Relaxed surfaces of Al2Nb6O11 (P-3m1)

Miller indices refer to the conventional cell with roughly a = 6.0 Å, c = 7.1 Å. A slab's termination, or an adsorbate's site, needn't be the most stable one. Unless it was free, the lattice is the bulk crystal's, which may come from another functional.

A (0001) slab (4 Al, 12 Nb and 22 O atoms), relaxed in r2SCAN:
38
Lattice="6.0209 0 0 -3.0105 5.2143 0 0 0 27.6908" pbc="T T F"
Al 3.01 1.738 7.844
O 1.537 0.887 7.926
O 4.484 0.887 7.926
O 3.01 3.44 7.926
O 0 3.476 8.126
Nb 0 1.62 9.135
Nb -1.608 4.404 9.135
Nb 1.608 4.404 9.135
O 3.01 0.053 10.268
O 1.552 2.58 10.268
O 4.469 2.58 10.268
Nb 1.379 0.796 11.46
Nb 4.642 0.796 11.46
Nb 3.01 3.622 11.46
O 0 1.824 12.588
O -1.431 4.302 12.588
O 1.431 4.302 12.588
O 3.01 1.738 12.705
Al 0 3.476 13.226
Al 3.01 1.738 14.465
O 0 3.476 14.986
O 1.579 0.912 15.103
O 4.442 0.912 15.103
O 3.01 3.391 15.103
Nb 0 1.592 16.231
Nb -1.632 4.418 16.231
Nb 1.632 4.418 16.231
O -1.459 2.634 17.423
O 1.459 2.634 17.423
O 0 5.161 17.423
Nb 1.403 0.81 18.555
Nb 4.618 0.81 18.555
Nb 3.01 3.594 18.555
O 3.01 1.738 19.565
O 0 1.775 19.765
Al 0 3.476 19.847
O -1.474 4.327 19.765
O 1.474 4.327 19.765

A (10-11) slab (6 Al, 18 Nb and 33 O atoms), relaxed in r2SCAN with the first 19 atoms held:
57
Lattice="6.0209 0 0 3.0105 8.7941 0 0 0 26.404" pbc="T T F"
Nb 1.627 1.203 11.643
Nb 4.394 1.203 11.643
O 3.01 5.537 11.589
O 6.021 2.611 11.687
Nb 1.627 4.019 11.732
Nb 4.394 4.019 11.732
O 6.021 5.573 11.71
O 3.01 8.442 11.664
O 6.021 8.479 11.786
Al 6.021 6.997 12.758
Nb 3.01 2.598 13.662
O 1.505 1.065 13.787
O 4.516 1.065 13.787
O 1.439 3.923 13.78
O 4.582 3.923 13.78
O 4.582 7.001 13.793
O 7.46 7.001 13.793
Nb 3.01 8.327 13.912
Al 6.021 3.927 14.815
O 6.021 7.938 6.68
O 3.01 5.656 7.108
O 6.021 2.727 7.49
Nb 4.581 7.024 7.538
Nb 7.461 7.024 7.538
O 3.01 2.957 7.573
Nb 4.637 4.285 7.575
Nb 7.404 4.285 7.575
O 3.01 8.47 7.642
Al 6.021 1.228 8.49
Nb 6.021 5.74 9.46
O 1.434 1.302 9.568
O 4.587 1.302 9.568
O 1.503 4.173 9.592
O 4.518 4.173 9.592
O 4.426 7.039 9.573
O 7.616 7.039 9.573
Nb 3.01 2.598 9.686
Al 3.01 7.028 10.628
O 6.021 2.498 15.839
Nb 4.356 6.873 15.82
Nb 7.686 6.873 15.82
Nb 1.346 0.931 15.948
Nb 4.675 0.931 15.948
O 6.021 5.34 15.897
O 3.01 2.465 15.961
O 3.01 5.329 16.03
O 6.021 8.286 16.03
Al 3.01 3.864 17.066
Nb 3.01 8.219 17.822
Nb 6.021 5.004 17.918
Al 6.021 8.261 17.931
O 1.635 0.646 18.012
O 4.386 0.646 18.012
O 1.553 4.01 18.05
O 4.468 4.01 18.05
O 4.744 6.88 17.957
O 7.298 6.88 17.957
